Relaxed structures: R-3m RbLuSe2(0001) on F-43m GaAs(111)A

4 cells of RbLuSe2(0001) on 4 of GaAs(111)A, with [11-20] along [10-1]; the film is strained by −2.8% and −2.8% in the plane and +2.0% along its normal. The learned potential PET-MAD placed the film on the substrate, for up to three pairs of terminations. DFT then relaxed up to 6 Å on each side of the interface, with the rest of the substrate held and the rest of the film rigid, and the same atoms of each slab alone.

The interface (28 As, 28 Ga, 12 Lu, 12 Rb and 24 Se atoms), relaxed in r2SCAN+rVV10:
104
Lattice="7.9899 0 0 3.9949 6.9194 0 0 0 60.48" pbc="T T F"
Ga 7.99 0.002 6.545
As 4 2.304 7.411
As 7.991 2.205 7.835
As 5.91 5.815 7.826
As 10.081 5.816 7.832
Ga 3.998 0.146 8.494
Ga 2.131 3.383 8.488
Ga 5.864 3.388 8.493
Ga 0.01 0 9.054
As 5.997 3.462 11.021
As 9.984 3.462 11.017
As 7.992 6.913 11.021
As 0.001 0.001 11.356
Ga 1.998 1.153 11.909
Ga 5.992 1.153 11.909
Ga 3.995 4.613 11.909
Ga 7.99 4.613 11.909
As 1.998 1.153 14.356
As 5.992 1.153 14.356
As 3.995 4.613 14.356
As 7.99 4.613 14.356
Ga 3.995 2.307 15.171
Ga 7.99 2.307 15.171
Ga 5.992 5.766 15.171
Ga 9.987 5.766 15.171
As 3.995 2.307 17.618
As 7.99 2.307 17.618
As 5.992 5.766 17.618
As 9.987 5.766 17.618
Ga 0 0 18.433
Ga 3.995 0 18.433
Ga 1.998 3.46 18.433
Ga 5.992 3.46 18.433
As 0 0 20.88
As 3.995 0 20.88
As 1.998 3.46 20.88
As 5.992 3.46 20.88
Ga 1.998 1.153 21.695
Ga 5.992 1.153 21.695
Ga 3.995 4.613 21.695
Ga 7.99 4.613 21.695
As 1.996 1.156 24.149
As 6.011 1.162 24.149
As 4.006 4.616 24.142
As 8.003 4.619 24.164
Ga 4.003 2.307 24.939
Ga 8 2.31 25.01
Ga 5.995 5.774 24.986
Ga 10.015 5.78 24.984
As 7.986 2.089 27.514
As 3.99 2.295 27.463
As 5.744 5.911 27.474
As 10.293 5.944 27.47
Ga 8.011 6.702 27.492
Ga 6.121 3.574 27.602
Ga 9.857 3.595 27.603
Rb 1.97 0.944 30.472
Rb 6.061 0.947 30.476
Se 2.021 3.321 32.629
Se 6.024 3.321 32.63
Se 4.02 6.715 32.696
Se 8.015 6.72 32.662
Lu 4.024 2.156 34.181
Lu 8.019 2.156 34.195
Lu 6.024 5.58 34.223
Lu 10.012 5.58 34.222
Se 2.034 0.992 35.775
Se 6.02 0.992 35.775
Se 4.026 4.439 35.795
Se 8.021 4.442 35.8
Rb 2.029 3.293 38.223
Rb 6.024 3.293 38.223
Rb 4.027 6.753 38.223
Rb 8.022 6.753 38.223
Se 4.026 2.139 40.678
Se 8.021 2.139 40.678
Se 6.023 5.599 40.678
Se 10.018 5.599 40.678
Lu 2.03 0.987 42.249
Lu 6.025 0.987 42.249
Lu 4.027 4.447 42.249
Lu 8.022 4.447 42.249
Se 2.03 3.293 43.819
Se 6.025 3.293 43.819
Se 4.028 6.753 43.819
Se 8.023 6.753 43.819
Rb 4.027 2.14 46.271
Rb 8.022 2.14 46.271
Rb 6.024 5.599 46.271
Rb 10.019 5.599 46.271
Se 2.028 0.987 48.678
Se 6.023 0.987 48.678
Se 4.024 4.447 48.666
Se 8.02 4.447 48.666
Lu 2.026 3.308 50.255
Lu 6.021 3.308 50.255
Lu 4.023 6.736 50.271
Lu 8.018 6.736 50.271
Se 4.025 2.169 51.839
Se 8.02 2.169 51.839
Se 6.025 5.572 51.849
Se 10.02 5.572 51.849
Rb 2.029 0.973 54.005
Rb 6.024 0.973 54.005

The strained slab of R-3m RbLuSe2(0001) alone (12 Lu, 12 Rb and 24 Se atoms), relaxed in r2SCAN+rVV10:
48
Lattice="7.9899 0 0 3.9949 6.9194 0 0 0 38.4" pbc="T T F"
Rb 2.034 0.991 7.502
Rb 6.029 0.991 7.502
Se 2.033 3.333 9.591
Se 6.028 3.333 9.591
Se 4.031 6.729 9.617
Se 8.026 6.729 9.617
Lu 4.031 2.168 11.158
Lu 8.026 2.168 11.158
Lu 6.029 5.589 11.185
Lu 10.024 5.589 11.185
Se 2.035 0.996 12.726
Se 6.03 0.996 12.726
Se 4.033 4.454 12.745
Se 8.027 4.454 12.745
Rb 2.035 3.301 15.178
Rb 6.029 3.301 15.178
Rb 4.032 6.76 15.178
Rb 8.027 6.76 15.178
Se 4.031 2.147 17.632
Se 8.026 2.147 17.632
Se 6.028 5.606 17.632
Se 10.023 5.606 17.632
Lu 2.035 0.995 19.204
Lu 6.03 0.995 19.204
Lu 4.032 4.455 19.204
Lu 8.027 4.455 19.204
Se 2.035 3.301 20.774
Se 6.03 3.301 20.774
Se 4.033 6.76 20.774
Se 8.028 6.76 20.774
Rb 4.032 2.147 23.226
Rb 8.027 2.147 23.226
Rb 6.029 5.607 23.226
Rb 10.024 5.607 23.226
Se 2.033 0.995 25.633
Se 6.028 0.995 25.633
Se 4.03 4.454 25.62
Se 8.025 4.454 25.62
Lu 2.031 3.316 27.21
Lu 6.026 3.316 27.21
Lu 4.029 6.744 27.226
Lu 8.024 6.744 27.226
Se 4.03 2.176 28.794
Se 8.025 2.176 28.794
Se 6.03 5.58 28.804
Se 10.025 5.58 28.804
Rb 2.035 0.981 30.96
Rb 6.029 0.981 30.96

The interface (28 As, 28 Ga, 12 Lu, 12 Rb and 24 Se atoms), relaxed in r2SCAN+rVV10:
104
Lattice="7.9899 0 0 3.9949 6.9194 0 0 0 60.48" pbc="T T F"
As 4.051 2.331 6.648
As 5.997 5.704 6.646
As 7.944 2.33 6.651
Ga 0.418 0.232 7.747
Ga 3.59 0.231 7.744
Ga 2.004 2.982 7.744
Ga 5.997 3.459 7.726
As 5.994 3.458 10.179
As 9.989 3.481 10.154
As 8.008 6.909 10.157
As 11.969 6.908 10.157
Ga 1.998 1.155 10.981
Ga 5.993 1.17 10.977
Ga 4.011 4.605 10.978
Ga 7.975 4.605 10.977
As 1.998 1.153 13.435
As 5.992 1.153 13.435
As 3.995 4.613 13.435
As 7.99 4.613 13.435
Ga 3.995 2.307 14.251
Ga 7.99 2.307 14.251
Ga 5.992 5.766 14.251
Ga 9.987 5.766 14.251
As 3.995 2.307 16.697
As 7.99 2.307 16.697
As 5.992 5.766 16.697
As 9.987 5.766 16.697
Ga 0 0 17.512
Ga 3.995 0 17.512
Ga 1.998 3.46 17.512
Ga 5.992 3.46 17.512
As 0 0 19.959
As 3.995 0 19.959
As 1.998 3.46 19.959
As 5.992 3.46 19.959
Ga 1.998 1.153 20.774
Ga 5.992 1.153 20.774
Ga 3.995 4.613 20.774
Ga 7.99 4.613 20.774
As 1.998 1.153 23.221
As 5.992 1.153 23.221
As 3.995 4.613 23.221
As 7.99 4.613 23.221
Ga 4.009 2.315 23.951
Ga 7.979 2.314 23.964
Ga 5.993 5.751 23.985
Ga 9.991 5.769 24.262
As 3.957 2.285 26.381
As 7.994 2.312 26.401
As 5.997 5.824 26.434
Ga 5.967 3.482 26.608
As 9.999 5.787 27.033
Ga 1.993 3.204 27.523
Ga 0.225 0.18 27.597
Ga 3.793 0.158 27.601
As 2.005 1.175 29.237
Rb 4.023 4.527 30.278
Rb 7.989 4.528 30.279
Se 4.013 2.198 32.498
Se 7.998 2.197 32.499
Se 6.006 5.702 32.523
Se 10.001 5.7 32.51
Lu 2.008 3.356 34.044
Lu 6.003 3.357 34.056
Lu 4.004 6.847 34.064
Lu 8.003 6.847 34.063
Se 2.007 1.064 35.646
Se 4.001 4.525 35.635
Se 8.001 4.525 35.635
Se 6.002 1.062 35.651
Rb 4.005 2.218 38.08
Rb 8 2.218 38.08
Rb 6.002 5.678 38.08
Rb 9.997 5.678 38.08
Se 2.006 3.372 40.534
Se 6.001 3.372 40.534
Se 4.004 6.831 40.534
Se 7.999 6.831 40.534
Lu 2.008 1.064 42.106
Lu 6.003 1.064 42.106
Lu 4.005 4.524 42.106
Lu 8 4.524 42.106
Se 4.006 2.218 43.676
Se 8.001 2.218 43.676
Se 6.003 5.678 43.676
Se 9.998 5.678 43.676
Rb 2.007 3.371 46.128
Rb 6.002 3.371 46.128
Rb 4.005 6.831 46.128
Rb 8 6.831 46.128
Se 2.005 1.064 48.522
Se 6 1.064 48.522
Se 4.003 4.524 48.534
Se 7.998 4.524 48.534
Lu 4.001 2.203 50.112
Lu 7.996 2.203 50.112
Lu 5.999 5.694 50.128
Lu 9.994 5.694 50.128
Se 2.006 3.342 51.696
Se 6 3.342 51.696
Se 4.006 6.858 51.706
Se 8.001 6.858 51.706
Rb 4.005 4.538 53.862
Rb 8 4.538 53.862
